Relaxed structures: P63mc InN(10-10) on R-3 La4Ti3O12(10-14)

3 cells of InN(10-10) on 1 of La4Ti3O12(10-14), with [0001] along [1-210]; the film is strained by +1.7% and −3.0% in the plane and +0.5% along its normal. The learned potential PET-MAD placed the film on the substrate, for up to three pairs of terminations. DFT then relaxed up to 6 Å on each side of the interface, with the rest of the substrate held and the rest of the film rigid, and the same atoms of each slab alone.

The interface (48 In, 20 La, 48 N, 60 O and 15 Ti atoms), relaxed in r2SCAN+rVV10:
191
Lattice="5.5496 0 0 0 10.8004 0 0 0 57.6" pbc="T T F"
O 0.248 5.388 6.629
O 3.499 6.895 6.909
La 2.281 4.884 7.299
Ti 5.168 6.651 7.782
O 5.436 8.558 8.181
O 1.618 10.687 8.197
La 2.636 8.349 8.515
O 1.369 6.355 8.793
O 1.364 3.321 8.857
Ti 0.116 10.243 9.123
O 3.977 3.528 9.204
O 4.219 6.295 9.325
La 2.8 1.381 9.692
O 5.262 1.197 9.768
O 3.785 9.83 9.997
Ti 0.018 3.215 10.059
O 1.006 9.719 10.601
La 2.8 4.988 10.838
O 2.484 7.594 10.943
O 0.377 4.798 11.05
La 0.034 7.266 11.098
O 1.51 2.439 11.419
Ti 2.813 9.216 11.735
O 4.236 2.857 11.802
O 3.073 0.432 12.242
La 5.547 0.335 12.351
O 4.377 8.87 12.616
O 4.01 6.045 12.663
Ti 2.775 2.246 12.895
O 1.539 9.247 13.127
O 1.173 6.421 13.174
O 2.454 4.064 13.543
La 0 4.16 13.475
O 1.229 1.687 13.956
Ti 2.775 6.063 14.062
O 4.001 2.016 14.403
La 0 7.913 14.688
O 5.183 10.452 14.762
O 3.141 7.691 14.897
La 2.775 10.23 14.97
O 4.324 5.327 15.256
Ti 0 1.28 15.597
O 1.546 5.656 15.702
O 0.32 3.279 16.116
La 2.775 3.184 16.184
O 1.602 0.922 16.485
O 1.236 8.897 16.532
Ti 0 5.097 16.764
O 4.314 1.298 16.995
O 3.948 9.273 17.043
La 2.775 7.011 17.343
O 5.229 6.916 17.411
O 4.004 4.538 17.825
Ti 0 8.914 17.931
O 1.226 4.868 18.271
O 2.409 2.503 18.631
La 2.775 10.764 18.557
La 0 2.282 18.839
O 0.366 10.543 18.765
O 1.549 8.179 19.125
Ti 2.775 4.132 19.465
O 4.321 8.508 19.571
O 3.095 6.13 19.985
La 0 6.035 20.053
O 4.01 0.948 20.401
O 4.377 3.773 20.353
Ti 2.775 7.949 20.632
O 1.552 4.18 20.857
O 1.169 1.267 21.08
La 0.03 9.786 21.16
O 2.445 9.735 21.313
O 1.291 7.27 21.675
Ti 2.852 1 21.838
O 4.013 7.694 22.119
La 0.043 2.915 22.426
O 3.151 2.593 22.637
O 5.164 5.357 22.642
La 2.773 5.248 22.698
O 4.327 0.101 22.861
Ti 0.024 7.075 23.471
O 0.385 9.022 23.617
La 2.841 8.965 23.868
O 1.807 0.387 23.992
Ti 5.462 0.058 24.322
O 1.419 3.879 24.337
O 1.664 6.75 24.288
O 5.174 1.912 24.574
O 4.307 7.085 24.751
La 2.969 1.802 25.536
O 3.957 4.046 25.505
O 4.261 10.361 25.541
Ti 0.232 3.694 25.673
La 2.921 5.947 26.316
O 0.652 5.203 26.709
O 0.925 2.382 26.765
N 3.411 1.499 28.208
N 3.309 8.535 28.275
In 5.515 1.544 28.453
N 3.398 5.115 28.557
In 5.374 8.665 28.562
In 5.519 5.066 28.697
In 2.806 10.467 29.181
N 0.642 10.48 29.307
In 2.786 3.222 29.364
N 0.625 6.938 29.507
N 0.647 3.254 29.564
In 2.775 6.905 29.57
In 0.004 10.493 31.428
N 3.388 10.473 31.351
N 3.392 3.248 31.486
In 5.542 3.255 31.573
In 0 6.901 31.587
N 3.404 6.891 31.606
N 0.634 1.434 32.513
In 2.794 1.441 32.475
In 2.785 5.039 32.509
N 0.631 5.08 32.522
N 0.627 8.73 32.503
In 2.786 8.739 32.504
In 0.005 1.474 34.568
N 3.398 1.476 34.571
In 0.005 5.074 34.568
N 3.398 5.077 34.571
In 0.005 8.674 34.568
N 3.398 8.677 34.571
N 0.623 3.276 35.584
In 2.78 3.275 35.588
N 0.623 6.876 35.584
In 2.78 6.875 35.588
N 0.623 10.476 35.584
In 2.78 10.475 35.588
In 0.005 3.274 37.65
N 3.398 3.276 37.653
In 0.005 6.874 37.65
N 3.398 6.877 37.653
In 0.005 10.474 37.65
N 3.398 10.477 37.653
N 0.623 1.476 38.666
In 2.78 1.475 38.67
N 0.623 5.076 38.666
In 2.78 5.075 38.67
N 0.623 8.676 38.666
In 2.78 8.675 38.67
In 0.005 1.474 40.732
N 3.398 1.476 40.734
In 0.005 5.074 40.732
N 3.398 5.077 40.734
In 0.005 8.674 40.732
N 3.398 8.677 40.734
N 0.623 3.276 41.748
N 0.623 6.876 41.748
N 0.623 10.476 41.748
In 2.78 3.275 41.751
In 2.78 6.875 41.751
In 2.78 10.475 41.751
In 0.005 3.274 43.813
N 3.398 3.276 43.816
In 0.005 6.874 43.813
N 3.398 6.877 43.816
In 0.005 10.474 43.813
N 3.398 10.477 43.816
N 0.623 1.476 44.829
In 2.78 1.475 44.833
N 0.623 5.076 44.829
In 2.78 5.075 44.833
N 0.623 8.676 44.829
In 2.78 8.675 44.833
In 0.019 1.472 46.904
N 3.409 1.473 46.896
In 0.019 5.073 46.904
N 3.409 5.073 46.896
In 0.019 8.673 46.904
N 3.409 8.674 46.896
N 0.618 3.273 47.913
In 2.765 3.273 47.855
N 0.618 6.873 47.913
In 2.765 6.873 47.855
N 0.618 10.473 47.913
In 2.765 10.473 47.855
In 0.021 3.271 50.044
N 3.427 3.271 49.964
In 0.021 6.871 50.044
N 3.427 6.871 49.964
In 0.021 10.471 50.044
N 3.427 10.471 49.964
In 2.62 1.471 50.713
In 2.62 5.071 50.713
In 2.62 8.671 50.713
N 0.6 1.47 50.985
N 0.6 5.07 50.985
N 0.6 8.67 50.985

The strained slab of P63mc InN(10-10) alone (48 In and 48 N atoms), relaxed in r2SCAN+rVV10:
96
Lattice="5.5496 0 0 0 10.8004 0 0 0 35.84" pbc="T T F"
N 3.375 1.467 6.639
N 3.375 5.067 6.639
N 3.375 8.667 6.639
In 5.405 1.467 6.883
In 5.406 5.067 6.883
In 5.406 8.667 6.883
In 2.8 3.267 7.575
In 2.8 6.867 7.575
In 2.8 10.467 7.575
N 0.656 3.267 7.658
N 0.656 6.867 7.658
N 0.656 10.467 7.658
N 3.398 3.268 9.71
N 3.398 6.868 9.71
N 3.398 10.469 9.71
In 5.546 3.268 9.756
In 5.546 6.868 9.756
In 5.546 10.468 9.756
N 0.639 1.468 10.726
In 2.8 1.468 10.714
N 0.639 5.068 10.726
In 2.8 5.068 10.714
N 0.639 8.668 10.726
In 2.8 8.668 10.714
In 0.011 1.468 12.788
N 3.404 1.471 12.791
In 0.011 5.069 12.788
N 3.404 5.071 12.791
In 0.011 8.669 12.788
N 3.404 8.671 12.791
N 0.629 3.271 13.804
In 2.786 3.27 13.808
N 0.629 6.871 13.804
In 2.786 6.87 13.808
N 0.629 10.471 13.804
In 2.786 10.47 13.808
In 0.011 3.268 15.87
N 3.404 3.271 15.872
In 0.011 6.869 15.87
N 3.404 6.871 15.872
In 0.011 10.469 15.87
N 3.404 10.472 15.872
N 0.629 1.47 16.886
In 2.786 1.47 16.89
N 0.629 5.071 16.886
In 2.786 5.07 16.89
N 0.629 8.671 16.886
In 2.786 8.67 16.89
In 0.011 1.468 18.951
N 3.404 1.471 18.954
In 0.011 5.069 18.951
N 3.404 5.071 18.954
In 0.011 8.669 18.951
N 3.404 8.671 18.954
N 0.629 3.271 19.967
In 2.786 3.27 19.971
N 0.629 6.871 19.967
In 2.786 6.87 19.971
N 0.629 10.471 19.967
In 2.786 10.47 19.971
In 0.011 3.268 22.033
N 3.404 3.271 22.036
In 0.011 6.869 22.033
N 3.404 6.871 22.036
In 0.011 10.469 22.033
N 3.404 10.472 22.036
N 0.629 1.47 23.049
N 0.629 5.071 23.049
N 0.629 8.671 23.049
In 2.786 1.47 23.053
In 2.786 5.07 23.053
In 2.786 8.67 23.053
In 0.026 1.467 25.124
N 3.415 1.468 25.116
In 0.026 5.067 25.124
N 3.415 5.068 25.116
In 0.026 8.667 25.124
N 3.415 8.668 25.116
N 0.624 3.268 26.133
In 2.772 3.268 26.075
N 0.624 6.868 26.133
In 2.772 6.868 26.075
N 0.624 10.468 26.133
In 2.772 10.468 26.075
N 3.433 3.266 28.184
N 3.433 6.866 28.184
N 3.433 10.466 28.184
In 0.028 3.265 28.264
In 0.028 6.865 28.264
In 0.028 10.466 28.264
In 2.626 1.466 28.933
In 2.626 5.066 28.933
In 2.626 8.666 28.933
N 0.606 1.465 29.205
N 0.606 5.065 29.205
N 0.606 8.665 29.205

The interface (48 In, 20 La, 48 N, 60 O and 15 Ti atoms), relaxed in r2SCAN+rVV10:
191
Lattice="5.5496 0 0 0 10.8004 0 0 0 57.6" pbc="T T F"
O 5.124 5.248 6.811
La 5.199 3.057 7.306
O 4.414 0.734 7.839
Ti 5.392 6.598 7.997
O 5.278 8.518 7.957
O 1.58 10.659 8.132
La 2.609 8.466 8.663
O 1.194 3.181 8.837
Ti 5.471 10.429 8.837
O 1.391 6.423 8.867
O 4.096 3.354 9.254
O 4.173 6.457 9.303
La 2.748 1.23 9.689
O 0.038 1.12 10.138
O 3.855 9.797 10.071
Ti 0.077 3.112 10.413
O 1.105 9.56 10.52
La 2.774 5.04 10.646
O 0.352 4.849 11.044
O 2.547 7.534 11.031
La 0.008 7.34 11.233
O 1.744 2.701 11.42
Ti 2.744 9.196 11.761
O 4.412 2.777 11.923
O 2.99 0.451 12.22
La 5.545 0.202 12.358
O 4.01 6.045 12.729
O 4.377 8.87 12.682
Ti 2.775 2.246 12.961
O 1.173 6.421 13.24
O 1.539 9.247 13.193
La 0 4.16 13.54
O 2.454 4.064 13.609
O 1.229 1.687 14.022
Ti 2.775 6.063 14.128
O 4.001 2.016 14.469
La 0 7.913 14.754
O 5.183 10.452 14.828
O 3.141 7.691 14.963
La 2.775 10.23 15.036
O 4.324 5.327 15.322
Ti 0 1.28 15.663
O 1.546 5.656 15.768
O 0.32 3.279 16.182
La 2.775 3.184 16.25
O 1.602 0.922 16.551
O 1.236 8.897 16.598
Ti 0 5.097 16.83
O 4.314 1.298 17.061
O 3.948 9.273 17.109
La 2.775 7.011 17.409
O 5.229 6.916 17.477
O 4.004 4.538 17.891
Ti 0 8.914 17.997
O 1.226 4.868 18.338
La 2.775 10.764 18.623
O 2.409 2.503 18.697
O 0.366 10.543 18.831
La 0 2.282 18.905
O 1.549 8.179 19.191
Ti 2.775 4.132 19.531
O 4.321 8.508 19.637
La 0 6.035 20.119
O 3.095 6.13 20.051
O 4.377 3.773 20.419
O 4.01 0.948 20.467
Ti 2.775 7.949 20.698
O 1.562 4.177 20.936
O 1.215 1.252 21.055
La 5.545 9.92 21.265
O 2.525 9.742 21.515
O 1.193 7.378 21.737
Ti 2.848 0.992 21.937
O 3.935 7.601 22.145
La 0.033 2.828 22.466
O 3.1 2.629 22.625
O 5.215 5.288 22.6
La 2.814 5.173 22.968
O 4.54 0.534 23.148
Ti 5.525 6.961 23.295
O 0.129 8.996 23.604
O 1.657 0.482 23.818
La 2.722 8.872 23.936
O 1.512 3.726 24.321
O 1.421 6.81 24.353
O 4.135 6.919 24.605
Ti 0.084 10.435 24.672
O 4.383 3.63 24.796
La 3.023 1.783 25.274
O 4.01 10.32 25.475
Ti 0.371 3.841 25.692
O 1.073 9.46 26.061
O 0.867 2.203 26.396
La 5.053 7.452 26.562
O 0.659 5.357 26.659
N 3.671 2.096 28.023
N 3.827 9.13 28.209
In 1.734 9.367 28.162
N 3.784 5.82 28.277
In 1.584 2.101 28.43
In 1.707 5.656 28.47
In 4.326 0.273 29.032
In 4.309 3.889 29.116
N 0.923 0.247 29.208
N 0.907 7.559 29.15
N 0.899 3.883 29.342
In 4.281 7.511 29.521
N 3.703 0.294 31.191
In 1.542 0.275 31.279
N 3.69 3.871 31.253
In 1.498 7.517 31.306
In 1.535 3.87 31.376
N 3.638 7.496 31.507
N 0.899 2.051 32.325
In 4.287 2.07 32.283
In 4.291 5.63 32.338
N 0.897 5.705 32.311
N 0.895 9.305 32.316
In 4.29 9.365 32.337
In 1.517 2.087 34.383
N 3.673 2.09 34.385
In 1.517 5.687 34.383
N 3.673 5.69 34.385
In 1.517 9.287 34.383
N 3.673 9.29 34.385
N 0.899 0.289 35.399
In 4.292 0.288 35.402
N 0.899 3.889 35.399
In 4.292 3.888 35.402
N 0.899 7.489 35.399
In 4.292 7.489 35.402
In 1.517 0.287 37.464
N 3.673 0.29 37.467
In 1.517 3.887 37.464
N 3.673 3.89 37.467
In 1.517 7.487 37.464
N 3.673 7.49 37.467
N 0.899 2.089 38.48
In 4.292 2.088 38.484
N 0.899 5.689 38.48
In 4.292 5.688 38.484
N 0.899 9.289 38.48
In 4.292 9.289 38.484
In 1.517 2.087 40.546
N 3.673 2.09 40.548
In 1.517 5.687 40.546
N 3.673 5.69 40.548
In 1.517 9.287 40.546
N 3.673 9.29 40.548
N 0.899 0.289 41.562
In 4.292 0.288 41.566
N 0.899 3.889 41.562
In 4.292 3.888 41.566
N 0.899 7.489 41.562
In 4.292 7.489 41.566
In 1.517 0.287 43.627
N 3.673 0.29 43.63
In 1.517 3.887 43.627
N 3.673 3.89 43.63
In 1.517 7.487 43.627
N 3.673 7.49 43.63
N 0.899 2.089 44.643
In 4.292 2.088 44.647
N 0.899 5.689 44.643
In 4.292 5.688 44.647
N 0.899 9.289 44.643
In 4.292 9.289 44.647
In 1.502 2.086 46.718
N 3.662 2.087 46.711
In 1.502 5.686 46.718
N 3.662 5.687 46.711
In 1.502 9.286 46.718
N 3.662 9.287 46.711
N 0.903 0.286 47.727
In 4.306 0.286 47.669
N 0.903 3.886 47.727
In 4.306 3.886 47.669
N 0.903 7.486 47.727
In 4.306 7.486 47.669
N 3.644 0.284 49.778
N 3.644 3.884 49.778
N 3.644 7.484 49.778
In 1.5 0.284 49.858
In 1.5 3.884 49.858
In 1.5 7.484 49.858
In 4.451 2.084 50.527
In 4.451 5.684 50.527
In 4.451 9.284 50.527
N 0.922 2.083 50.799
N 0.922 5.683 50.799
N 0.922 9.284 50.799
